Relaxed surfaces of RbCoMn2O6 (P-31m)

Miller indices refer to the conventional cell with roughly a = 4.9 Å, c = 6.6 Å. A slab's termination, or an adsorbate's site, needn't be the most stable one. Unless it was free, the lattice is the bulk crystal's, which may come from another functional.

A (0001) slab (4 Co, 8 Mn, 24 O and 4 Rb atoms, net moment 24 μB), relaxed in r2SCAN+U:
40
Lattice="4.9137 0 0 0 8.5108 0 0 0 29.363" pbc="T T F"
Rb 4.901 0 8.233
O 3.269 0 10.346
O 0.824 1.41 10.346
O 3.283 2.807 10.326
O 0.799 4.255 10.324
O 3.283 5.704 10.326
O 0.824 7.1 10.346
Mn 2.461 1.427 11.331
Mn 4.909 2.845 11.3
Co 2.454 4.255 11.274
Mn 4.909 5.666 11.3
Mn 2.461 7.084 11.331
Co 0.002 0 11.351
O 1.649 0 12.317
O 4.088 1.435 12.309
O 1.636 2.84 12.279
O 4.098 4.255 12.27
O 1.636 5.671 12.279
O 4.088 7.076 12.309
Rb 4.894 0 14.702
Rb 2.476 4.255 14.661
O 0.807 4.255 17.046
O 3.272 0 17.093
O 0.82 1.415 17.084
O 3.283 2.82 17.054
O 3.283 5.69 17.054
O 0.82 7.095 17.084
Mn 4.91 2.829 18.032
Co 2.455 4.255 18.012
Mn 4.91 5.682 18.032
Co 0.003 0 18.089
Mn 2.461 1.41 18.063
Mn 2.461 7.1 18.063
O 1.658 0 19.039
O 4.088 1.448 19.037
O 1.633 2.845 19.017
O 4.101 4.255 19.017
O 1.633 5.666 19.017
O 4.088 7.062 19.037
Rb 2.469 4.255 21.13

A (0001) slab (2 Co, 4 Mn, 12 O and 2 Rb atoms, net moment 12.4 μB), relaxed in r2SCAN+U with the first 7 atoms held:
20
Lattice="4.9137 0 0 -2.4569 4.2554 0 0 0 26.9765" pbc="T T F"
Rb 0 0 12.295
O 3.266 0 14.681
O 0.824 1.427 14.681
O -1.633 2.829 14.681
Co 0 0 15.661
Mn 2.457 1.418 15.661
Mn 0 2.837 15.661
O 3.276 0 8.104
O 0.819 1.419 8.104
O -1.638 2.837 8.104
Co 0 0 9.029
Mn 2.457 1.418 9.037
Mn 0 2.837 9.037
O 1.637 0 10.035
O -0.818 1.417 10.035
O 1.639 2.838 10.035
O 1.645 0 16.663
O -0.822 1.424 16.663
O 1.634 2.831 16.663
Rb 0 0 18.825
